Relaxed surfaces of KHf2Sc2N5 (R-3m)

Miller indices refer to the conventional cell with roughly a = 3.2 Å, c = 42.7 Å. A slab's termination, or an adsorbate's site, needn't be the most stable one. Unless it was free, the lattice is the bulk crystal's, which may come from another functional.

A (1 0 -1 10) slab (10 Hf, 5 K, 25 N and 10 Sc atoms), relaxed in r2SCAN:
50
Lattice="3.2286 0 0 0 17.0057 0 0 0 25.6988" pbc="T T F"
K 1.614 6.294 7.585
N 0 8.68 7.784
Hf 1.614 9.889 8.068
N 0 11.727 8.19
Sc 1.614 13.167 8.289
N 0 0.906 8.427
N 0 14.82 8.368
Sc 1.614 16.292 8.417
Hf 1.614 2.491 8.497
N 0 3.847 8.471
N 1.614 10.074 10.156
K 0 7.775 10.361
Hf 0 11.381 10.399
N 1.614 13.135 10.473
Sc 0 14.662 10.54
N 1.614 2.466 10.584
Hf 0 4.25 10.553
N 1.614 16.299 10.599
Sc 0 0.826 10.652
N 1.614 5.522 10.804
N 0 11.633 12.531
N 0 0.841 12.849
K 1.614 9.343 12.849
Hf 1.614 12.919 12.777
N 0 14.677 12.814
Sc 1.614 16.208 12.839
Sc 1.614 2.479 12.86
N 0 4.01 12.885
Hf 1.614 5.768 12.922
N 0 7.054 13.168
N 1.614 13.165 14.895
Sc 0 0.855 15.046
N 1.614 2.388 15.1
Hf 0 14.436 15.145
N 1.614 16.221 15.115
Sc 0 4.025 15.158
N 1.614 5.552 15.226
Hf 0 7.306 15.3
K 0 10.912 15.338
N 1.614 8.612 15.543
N 0 14.839 17.228
Hf 1.614 16.196 17.202
N 0 0.775 17.272
Sc 1.614 2.394 17.282
N 0 3.867 17.33
Sc 1.614 5.519 17.409
N 0 6.96 17.509
Hf 1.614 8.798 17.63
N 0 10.007 17.915
K 1.614 12.393 18.114

A (0001) slab (4 Hf, 2 K, 10 N and 4 Sc atoms), relaxed in r2SCAN:
20
Lattice="3.2286 0 0 0 5.5922 0 0 0 29.7841" pbc="T T F"
K 0 0.064 8.017
N 1.614 4.686 9.909
N 0 1.836 9.958
Hf 0 3.71 10.845
Hf 1.614 0.942 10.929
N 1.614 2.801 12.318
N 0 5.588 12.341
Sc 0 1.868 13.607
Sc 1.614 4.656 13.588
N 1.614 0.932 14.892
N 0 3.728 14.892
Sc 1.614 2.801 16.196
Sc 0 5.588 16.177
N 0 1.868 17.443
N 1.614 4.656 17.466
Hf 1.614 0.922 18.855
Hf 0 3.746 18.939
N 0 0.028 19.826
N 1.614 2.771 19.875
K 0 1.8 21.768
